Relaxed structures from a DFT study of these cases:
- Ni in place of one Al atom in the top plane of the Al(111) surface
- Ni in place of one Al atom 2.4 Å below the Al(111) surface
- Ni in place of one Al atom 4.7 Å below the Al(111) surface

They can include metastable forms, forms that only their symmetry keeps from distorting, and reference structures, such as a clean host or a free molecule. Many lattices were held, and may come from another functional. Learned potentials proposed many of the starting structures, and made any amorphous part.

A slab (41 Al and 1 Ni atoms), relaxed in rev-vdW-DF2 with the first 14 atoms held:
42
Lattice="7.553 0 0 -3.7765 6.5411 0 0 0 25.2" pbc="T T F"
Al 4.316 0.623 5.5
Al -0.54 1.557 5.5
Al 2.158 2.492 5.5
Al 4.856 3.426 5.5
Al 0 4.361 5.5
Al 2.697 5.295 5.5
Al -2.158 6.23 5.5
Al 5.935 0.311 7.831
Al 1.079 1.246 7.831
Al 3.776 2.18 7.831
Al -1.079 3.115 7.831
Al 1.618 4.049 7.831
Al 4.316 4.984 7.831
Al -0.54 5.918 7.831
Al 2.699 0.935 10.149
Al 5.395 1.872 10.149
Al 3.235 3.737 10.148
Al -1.621 4.669 10.149
Al -0.001 0.002 10.184
Al 0.544 2.805 10.15
Al 1.076 5.611 10.15
Al 0 4.36 12.548
Al 4.322 0.632 12.568
Al -0.551 1.568 12.579
Al 2.163 2.482 12.569
Al 4.845 3.428 12.568
Al 2.694 5.279 12.579
Al -2.143 6.234 12.578
Al 5.968 0.332 14.92
Al 1.081 1.204 14.92
Al -1.12 3.167 14.911
Al 1.591 3.986 14.91
Al 4.28 5.001 14.922
Al -0.473 5.925 14.91
Al 3.777 2.179 14.97
Ni 7.55 0.001 16.802
Al 2.622 0.895 17.286
Al 5.463 1.819 17.287
Al 0.515 2.716 17.258
Al 3.243 3.816 17.287
Al -1.68 4.731 17.258
Al 1.164 5.625 17.257

A slab (41 Al and 1 Ni atoms), relaxed in rev-vdW-DF2 with the first 14 atoms held:
42
Lattice="7.553 0 0 -3.7765 6.5411 0 0 0 25.2" pbc="T T F"
Al 4.316 0.623 5.5
Al -0.54 1.557 5.5
Al 2.158 2.492 5.5
Al 4.856 3.426 5.5
Al 0 4.361 5.5
Al 2.697 5.295 5.5
Al -2.158 6.23 5.5
Al 5.935 0.311 7.831
Al 1.079 1.246 7.831
Al 3.776 2.18 7.831
Al -1.079 3.115 7.831
Al 1.618 4.049 7.831
Al 4.316 4.984 7.831
Al -0.54 5.918 7.831
Al 5.395 1.872 10.146
Al -1.613 4.675 10.15
Al 2.693 0.94 10.15
Al 0.549 2.805 10.167
Al 3.231 3.746 10.166
Al 1.072 5.604 10.168
Al 3.775 6.536 10.15
Al 4.282 0.666 12.53
Al -0.551 1.516 12.528
Al 4.906 3.443 12.532
Al 2.135 2.534 12.606
Al 0.045 4.371 12.602
Al 2.684 5.261 12.606
Al -2.156 6.236 12.58
Ni 1.603 4.055 14.771
Al 5.9 0.254 14.854
Al 1.111 1.318 14.881
Al 3.745 2.254 14.858
Al -0.994 3.117 14.856
Al 4.251 4.979 14.885
Al -0.49 5.866 14.885
Al 5.415 1.881 17.208
Al 0.59 2.872 17.177
Al 3.196 3.749 17.188
Al 1.128 5.565 17.179
Al 0.022 0.044 17.253
Al 2.74 0.931 17.255
Al -1.627 4.673 17.26

A slab (41 Al and 1 Ni atoms), relaxed in rev-vdW-DF2 with the first 14 atoms held:
42
Lattice="7.553 0 0 -3.7765 6.5411 0 0 0 25.2" pbc="T T F"
Al 4.316 0.623 5.5
Al -0.54 1.557 5.5
Al 2.158 2.492 5.5
Al 4.856 3.426 5.5
Al 0 4.361 5.5
Al 2.697 5.295 5.5
Al -2.158 6.23 5.5
Al 5.935 0.311 7.831
Al 1.079 1.246 7.831
Al 3.776 2.18 7.831
Al -1.079 3.115 7.831
Al 1.618 4.049 7.831
Al 4.316 4.984 7.831
Al -0.54 5.918 7.831
Al 0.041 0.002 10.099
Al 0.541 2.803 10.128
Al 3.215 3.77 10.101
Al -1.637 4.636 10.101
Al 2.738 0.935 10.158
Al 5.378 1.835 10.158
Al 1.059 5.639 10.158
Ni 4.311 0.616 12.405
Al -0.593 1.541 12.44
Al 2.201 2.451 12.44
Al 4.852 3.373 12.43
Al 0.015 4.415 12.439
Al 2.655 5.324 12.43
Al -2.109 6.251 12.428
Al 5.89 0.3 14.629
Al 3.806 2.142 14.628
Al -0.524 5.959 14.628
Al 1.028 1.242 14.709
Al -1.055 3.159 14.708
Al 1.645 4.003 14.709
Al 4.317 4.982 14.682
Al 2.704 0.922 17.016
Al 5.385 1.864 17.014
Al 3.242 3.726 17.046
Al -1.621 4.676 17.047
Al 1.076 5.611 17.016
Al 3.761 6.531 17.048
Al 0.539 2.796 17.085
